Relaxed structures from a DFT study of O on Se's site in free-standing monolayer SnSe (puckered)

They can include metastable forms and reference structures, such as a clean host or a free molecule. Learned potentials proposed many of the starting structures, and made any amorphous part.

A slab (OSe97Sn98, charge -1, net moment 1 μB), relaxed in r2SCAN+rVV10:
196
Lattice="29.1765 0 0 0 31.4461 0 0 0 19" pbc="T T F"
Sn 4.197 26.941 7.932
Sn 29.151 26.929 7.885
Se 2.211 29.379 7.93
Sn 4.228 31.383 7.947
Sn 8.355 -0.001 8.031
Sn 25.051 0.079 8.046
Sn 4.181 22.501 8.017
Sn 29.172 22.484 8.014
Sn 8.379 26.917 7.986
Sn 12.54 26.957 8.038
Sn 25.012 27.006 8.031
Sn 0.155 31.311 7.959
Sn 12.512 0.042 8.073
Sn 16.683 0.059 8.089
Sn 20.859 0.068 8.078
Sn 0.024 4.481 8.065
Sn 12.478 4.533 8.145
Sn 16.667 4.552 8.143
Sn 20.855 4.558 8.134
Sn 25.033 4.556 8.116
Sn 25.01 9.057 8.136
Sn 0.011 13.525 8.145
Sn 25.005 13.528 8.147
Sn 0.005 18.011 8.095
Sn 4.179 18.017 8.102
Sn 8.344 18.023 8.124
Sn 12.499 18.017 8.147
Sn 16.658 17.988 8.147
Sn 20.828 17.991 8.137
Sn 25.003 18.003 8.114
Sn 8.348 22.512 8.063
Sn 12.524 22.47 8.08
Sn 16.687 22.482 8.102
Sn 20.84 22.482 8.097
Sn 24.993 22.482 8.053
Sn 16.698 26.996 8.07
Sn 20.86 27.017 8.078
Sn 8.276 4.507 8.158
Sn 0.008 9.035 8.162
Sn 4.154 8.994 8.184
Sn 8.274 8.968 8.191
Sn 12.461 9.009 8.192
Sn 16.655 9.029 8.182
Sn 20.837 9.042 8.163
Sn 4.175 13.522 8.158
Sn 8.324 13.51 8.172
Sn 12.478 13.503 8.179
Sn 16.647 13.51 8.181
Sn 20.82 13.527 8.162
Se 6.334 25.012 8.213
Se 2.067 25.082 8.175
Se 27.037 25.067 8.216
Se 6.316 29.53 8.18
Se 27.094 29.609 8.215
Se 6.202 2.625 8.347
Se 22.945 2.69 8.344
Se 27.116 2.66 8.338
Sn 4.037 4.402 8.256
Se 2.083 20.62 8.29
Se 6.262 20.627 8.31
Se 10.462 20.593 8.341
Se 27.074 20.61 8.305
Se 10.496 25.056 8.271
Se 14.636 25.107 8.315
Se 18.787 25.135 8.331
Se 22.932 25.139 8.325
Se 10.451 29.6 8.272
Se 14.609 29.627 8.313
Se 18.774 29.641 8.326
Se 22.949 29.654 8.303
Se 10.402 2.66 8.357
Se 14.585 2.679 8.371
Se 18.764 2.689 8.364
Se 10.38 7.125 8.433
Se 2.076 7.153 8.436
Se 14.568 7.155 8.422
Se 18.753 7.166 8.411
Se 22.931 7.173 8.387
Se 27.083 7.194 8.393
Se 6.246 11.643 8.434
Se 10.399 11.629 8.43
Se 14.562 11.629 8.435
Se 18.742 11.642 8.424
Se 2.093 11.655 8.415
Se 22.912 11.665 8.41
Se 27.097 11.661 8.402
Se 2.09 16.143 8.37
Se 6.261 16.146 8.385
Se 10.421 16.142 8.405
Se 14.587 16.117 8.413
Se 18.746 16.112 8.413
Se 22.918 16.124 8.391
Se 27.092 16.137 8.373
Se 14.632 20.599 8.368
Se 18.772 20.611 8.373
Se 22.903 20.597 8.351
Se 1.937 2.547 8.533
Se 6.198 7.088 8.45
O 0.567 31.193 10.005
Se 29.143 27.342 10.522
Se 4.149 0.191 10.607
Se 4.175 27.284 10.567
Se 8.359 27.303 10.632
Sn 1.883 29.481 10.633
Se 8.32 0.338 10.7
Se 12.498 0.388 10.741
Se 20.871 0.424 10.744
Se 25.098 0.433 10.711
Se 29.131 4.922 10.737
Se -0.001 22.896 10.664
Se 4.153 22.922 10.666
Se 8.355 22.874 10.717
Se 12.538 22.87 10.736
Se 25.009 22.877 10.711
Se 12.526 27.351 10.696
Se 16.695 27.382 10.731
Se 20.88 27.406 10.737
Se 25.057 27.417 10.702
Se 16.682 0.416 10.755
Se 8.288 4.826 10.829
Se 12.48 4.877 10.816
Se 16.672 4.9 10.812
Se 20.86 4.905 10.802
Se 25.041 4.889 10.79
Se 4.155 9.392 10.847
Se 8.306 9.376 10.848
Se 16.659 9.392 10.847
Se 20.844 9.399 10.829
Se 25.003 9.427 10.802
Se 29.173 9.418 10.824
Se 0.007 13.918 10.805
Se 4.168 13.923 10.817
Se 8.327 13.914 10.831
Se 12.484 13.896 10.84
Se 16.658 13.881 10.844
Se 20.837 13.898 10.827
Se 25.015 13.909 10.81
Se 0.004 18.417 10.751
Se 4.168 18.425 10.756
Se 8.331 18.428 10.781
Se 12.516 18.397 10.807
Se 16.683 18.381 10.808
Se 20.842 18.377 10.8
Se 25.015 18.399 10.773
Se 16.703 22.891 10.759
Se 20.855 22.892 10.757
Se 4.107 4.818 10.898
Se 12.474 9.377 10.855
Sn 2.087 24.823 10.859
Sn 6.217 24.845 10.892
Sn 10.406 24.753 10.948
Sn 27.11 24.777 10.89
Sn 6.133 29.213 10.867
Sn 10.387 29.181 10.933
Sn 27.137 29.248 10.865
Sn 1.162 1.537 10.952
Sn 6.125 2.095 10.982
Sn 10.369 2.222 11.009
Sn 14.571 2.26 11.026
Sn 18.774 2.282 11.02
Sn 23.002 2.266 11.001
Sn 27.207 2.379 10.983
Sn 22.951 6.771 11.045
Sn 2.088 15.8 11.038
Sn 27.098 15.789 11.039
Sn 2.087 20.309 10.962
Sn 6.253 20.317 10.981
Sn 10.417 20.308 11.01
Sn 14.589 20.266 11.037
Sn 18.758 20.251 11.04
Sn 22.928 20.262 11.016
Sn 27.099 20.293 10.977
Sn 22.939 24.75 10.983
Sn 14.595 24.751 10.984
Sn 18.771 24.772 10.995
Sn 14.585 29.234 10.974
Sn 18.778 29.257 10.989
Sn 22.968 29.295 10.965
Sn 2.071 6.727 11.093
Sn 6.178 6.67 11.115
Sn 10.359 6.707 11.09
Sn 14.565 6.749 11.078
Sn 18.766 6.765 11.07
Sn 27.099 6.792 11.053
Sn 10.384 11.245 11.092
Sn 2.082 11.277 11.079
Sn 6.236 11.256 11.096
Sn 14.562 11.252 11.096
Sn 18.75 11.264 11.085
Sn 22.921 11.284 11.072
Sn 27.09 11.289 11.066
Sn 6.25 15.799 11.051
Sn 10.41 15.784 11.069
Sn 14.571 15.766 11.076
Sn 18.742 15.76 11.077
Sn 22.922 15.773 11.056

A slab (OSe49Sn50, charge -2), relaxed in rev-vdW-DF2:
100
Lattice="21.3365 0 0 0 21.9672 0 0 0 19" pbc="T T F"
Sn 0 17.607 7.896
Sn 4.283 17.659 7.943
Se 2.262 19.978 7.859
Sn 4.294 0.047 7.992
Sn 17.093 0.105 8.048
Sn 12.762 8.867 8.038
Sn 17.035 8.87 8.013
Sn 0.008 13.241 7.99
Sn 4.285 13.23 8.006
Sn 17.037 13.228 7.981
Sn 8.513 13.279 8.019
Sn 12.74 13.264 7.976
Se 2.134 15.687 8.016
Se 6.464 15.659 8.043
Se 10.704 15.668 8.048
Se 19.189 15.677 8.011
Sn 8.532 17.646 7.974
Sn 12.809 17.66 8.006
Sn 17.081 17.68 7.98
Se 6.447 20.065 8.048
Se 19.2 20.097 8.039
Sn 0.108 21.926 7.993
Sn 8.534 0.083 8.067
Sn 12.811 0.11 8.058
Sn 0.021 4.34 8.111
Sn 8.496 4.466 8.141
Sn 12.819 4.473 8.102
Sn 17.101 4.476 8.102
Se 14.919 6.931 8.121
Sn 4.254 8.809 8.12
Sn 8.491 8.803 8.081
Sn 21.324 8.817 8.085
Se 2.153 11.301 8.116
Se 6.391 11.268 8.123
Se 10.67 11.296 8.094
Se 14.912 11.293 8.07
Se 19.208 11.306 8.079
Se 14.966 15.732 8.064
Se 10.69 20.129 8.092
Se 14.947 20.108 8.081
Se 6.376 2.519 8.222
Se 10.679 2.531 8.168
Se 14.958 2.531 8.18
Se 6.364 6.848 8.24
Se 2.131 6.878 8.246
Se 10.638 6.868 8.178
Se 19.189 6.943 8.19
Se 19.22 2.502 8.306
Sn 4.102 4.298 8.311
Se 1.965 2.397 8.706
O 0.408 21.572 10.051
Se 4.274 17.855 10.629
Se 21.311 17.853 10.592
Sn 1.911 20.054 10.622
Se 4.308 0.153 10.684
Se 12.79 9.128 10.738
Se 17.041 9.17 10.715
Se 0.004 13.526 10.689
Se 4.269 13.543 10.7
Se 8.539 13.516 10.716
Se 12.818 13.532 10.677
Se 17.065 13.512 10.681
Sn 2.138 15.507 10.736
Sn 19.205 15.483 10.729
Se 8.584 17.853 10.664
Se 12.834 17.895 10.706
Se 17.157 17.953 10.698
Sn 19.251 19.879 10.734
Se 8.558 0.298 10.779
Se 12.841 0.32 10.77
Se 17.1 0.28 10.753
Se 8.536 4.685 10.849
Se 12.81 4.724 10.807
Se 17.077 4.754 10.8
Se 21.242 4.788 10.803
Sn 14.957 6.685 10.837
Se 4.26 9.125 10.822
Se 8.535 9.143 10.771
Se -0.001 9.159 10.78
Sn 2.124 11.089 10.831
Sn 6.41 11.083 10.834
Sn 10.649 11.086 10.806
Sn 14.895 11.091 10.786
Sn 19.174 11.096 10.794
Sn 14.906 15.45 10.766
Sn 10.619 15.507 10.771
Sn 6.358 15.553 10.763
Sn 10.659 19.793 10.796
Sn 6.243 19.909 10.783
Sn 14.998 19.91 10.793
Sn 6.324 2.134 10.91
Sn 15.019 2.231 10.883
Sn 10.672 2.26 10.871
Sn 10.663 6.638 10.889
Sn 19.166 6.716 10.907
Sn 19.364 2.382 11.011
Se 4.254 4.706 10.969
Sn 2.127 6.649 10.952
Sn 6.348 6.604 10.96
Sn 0.957 1.431 11.141

A slab (OSe97Sn98, charge -2), relaxed in r2SCAN+rVV10:
196
Lattice="29.1765 0 0 0 31.4461 0 0 0 19" pbc="T T F"
Sn 8.397 26.912 7.829
Sn 4.2 26.978 7.83
Sn 29.173 26.958 7.798
Sn 12.521 0.043 7.944
Sn 25.062 0.041 7.934
Sn 16.701 0.062 7.94
Sn 20.879 0.065 7.944
Sn 20.821 9.066 7.924
Sn 16.618 13.528 7.945
Sn 20.815 13.539 7.929
Sn 25.02 13.524 7.944
Sn 0.014 18.028 7.928
Sn 4.175 18.035 7.94
Sn 8.328 18.035 7.94
Sn 12.479 18.027 7.933
Sn 16.648 17.999 7.919
Sn 20.834 17.997 7.913
Sn 25.017 18.016 7.917
Sn 0.004 22.515 7.872
Sn 4.181 22.531 7.874
Sn 8.344 22.532 7.889
Sn 12.524 22.47 7.875
Sn 16.695 22.472 7.89
Sn 20.851 22.496 7.903
Sn 25.004 22.503 7.882
Sn 12.559 26.937 7.86
Sn 16.711 26.992 7.894
Sn 20.869 27.01 7.911
Sn 25.028 27.025 7.901
Se 2.233 29.401 7.903
Sn 4.249 31.354 7.896
Sn 8.368 31.417 7.936
Sn 12.471 4.522 8.012
Sn 16.681 4.545 7.979
Sn 20.901 4.529 7.98
Sn 25.062 4.532 7.976
Sn 12.439 8.99 8.02
Sn 16.655 9.016 7.975
Sn 25.026 9.039 7.955
Sn 0.022 13.517 7.984
Sn 4.165 13.508 8.01
Sn 8.297 13.495 8
Sn 12.451 13.497 7.971
Sn 0.14 31.322 7.999
Sn 0.044 4.294 8.086
Sn 8.241 4.49 8.097
Sn 4.11 8.929 8.104
Sn 8.226 8.922 8.062
Sn 0.014 8.973 8.052
Se 2.088 20.642 8.134
Se 6.258 20.643 8.14
Se 10.454 20.6 8.137
Se 14.64 20.581 8.143
Se 22.917 20.608 8.145
Se 27.087 20.628 8.132
Se 6.342 25.021 8.06
Se 10.536 25.022 8.075
Se 2.082 25.092 8.054
Se 14.658 25.093 8.119
Se 18.784 25.117 8.135
Se 27.057 25.084 8.078
Se 6.363 29.477 8.064
Se 10.475 29.587 8.137
Se 22.935 29.619 8.147
Se 27.083 29.551 8.081
Se 14.588 2.678 8.224
Se 18.776 2.684 8.201
Se 22.968 2.657 8.232
Se 14.559 7.151 8.241
Se 18.75 7.163 8.21
Se 22.898 7.221 8.172
Se 10.374 11.62 8.244
Se 14.54 11.634 8.214
Se 18.716 11.679 8.186
Se 22.916 11.677 8.182
Se 27.112 11.661 8.227
Se 10.399 16.148 8.201
Se 14.566 16.133 8.183
Se 18.748 16.121 8.17
Se 22.933 16.136 8.169
Se 2.095 16.157 8.207
Se 6.25 16.157 8.213
Se 27.107 16.151 8.184
Se 18.786 20.606 8.151
Se 22.936 25.128 8.153
Se 14.62 29.631 8.152
Se 18.784 29.64 8.169
Se 6.19 2.596 8.334
Se 10.395 2.656 8.25
Sn 3.92 4.23 8.325
Se 10.357 7.106 8.299
Se 27.089 7.168 8.281
Se 2.094 11.647 8.279
Se 6.227 11.625 8.289
Se 27.069 2.624 8.387
Se 6.162 7.037 8.364
Se 2.057 7.089 8.401
Se 1.867 2.382 8.855
O 0.405 30.963 10.034
Se 29.153 27.305 10.446
Se 12.566 22.836 10.529
Se -0.001 22.899 10.524
Se 4.166 22.927 10.524
Se 8.373 22.869 10.539
Se 16.714 22.859 10.547
Se 25.006 22.873 10.54
Se 4.219 27.239 10.471
Se 8.443 27.217 10.474
Se 12.572 27.316 10.519
Se 4.276 0.056 10.552
Se 8.383 0.296 10.61
Se 25.069 0.315 10.599
Se 12.526 0.381 10.611
Se 16.7 0.416 10.605
Se 20.88 0.417 10.609
Se 16.681 4.913 10.641
Se 20.856 4.918 10.632
Se 24.945 4.974 10.619
Se 16.654 9.417 10.631
Se 20.811 9.452 10.586
Se 24.983 9.452 10.615
Se 0.004 13.933 10.641
Se 12.474 13.907 10.627
Se 16.64 13.907 10.606
Se 20.831 13.914 10.592
Se 25.011 13.922 10.603
Se 0.006 18.429 10.583
Se 4.171 18.44 10.594
Se 8.333 18.439 10.595
Se 12.508 18.402 10.59
Se 16.686 18.372 10.579
Se 20.846 18.374 10.574
Se 25.014 18.404 10.576
Se 20.853 22.875 10.565
Se 16.707 27.362 10.554
Se 20.868 27.369 10.568
Se 25.057 27.391 10.571
Sn 1.867 29.464 10.633
Se 12.493 4.887 10.678
Se 29.061 4.891 10.726
Se 8.299 9.378 10.709
Se 12.471 9.391 10.674
Se 29.159 9.429 10.704
Se 4.167 13.936 10.664
Se 8.322 13.923 10.653
Sn 2.091 24.83 10.733
Sn 27.106 24.785 10.75
Sn 6.217 24.876 10.741
Sn 27.162 29.262 10.734
Se 8.297 4.83 10.761
Sn 22.919 6.839 10.843
Se 4.143 9.395 10.755
Sn 18.733 11.305 10.849
Sn 22.902 11.31 10.846
Sn 14.558 15.787 10.846
Sn 18.732 15.777 10.834
Sn 22.916 15.784 10.833
Sn 27.091 15.8 10.848
Sn 18.759 20.246 10.815
Sn 2.088 20.324 10.801
Sn 6.258 20.334 10.807
Sn 10.417 20.326 10.806
Sn 14.587 20.269 10.812
Sn 22.925 20.266 10.808
Sn 27.095 20.303 10.799
Sn 14.609 24.715 10.787
Sn 10.406 24.761 10.758
Sn 18.777 24.758 10.797
Sn 22.936 24.752 10.806
Sn 10.42 29.119 10.792
Sn 6.131 29.232 10.763
Sn 14.61 29.217 10.807
Sn 18.798 29.233 10.827
Sn 22.995 29.285 10.814
Sn 10.404 2.209 10.897
Sn 23.072 2.22 10.889
Sn 14.597 2.257 10.878
Sn 18.806 2.285 10.859
Se 4.104 4.81 10.924
Sn 14.581 6.762 10.9
Sn 18.783 6.777 10.872
Sn 27.044 6.783 10.95
Sn 2.067 11.28 10.944
Sn 10.378 11.253 10.907
Sn 14.56 11.271 10.877
Sn 27.077 11.298 10.892
Sn 2.085 15.813 10.872
Sn 6.248 15.812 10.877
Sn 10.405 15.797 10.863
Sn 6.177 2.004 10.955
Sn 6.169 6.665 11.035
Sn 10.367 6.712 10.96
Sn 6.225 11.256 10.953
Sn 27.158 2.382 11.072
Sn 2.02 6.676 11.063
Sn 0.801 1.287 11.202
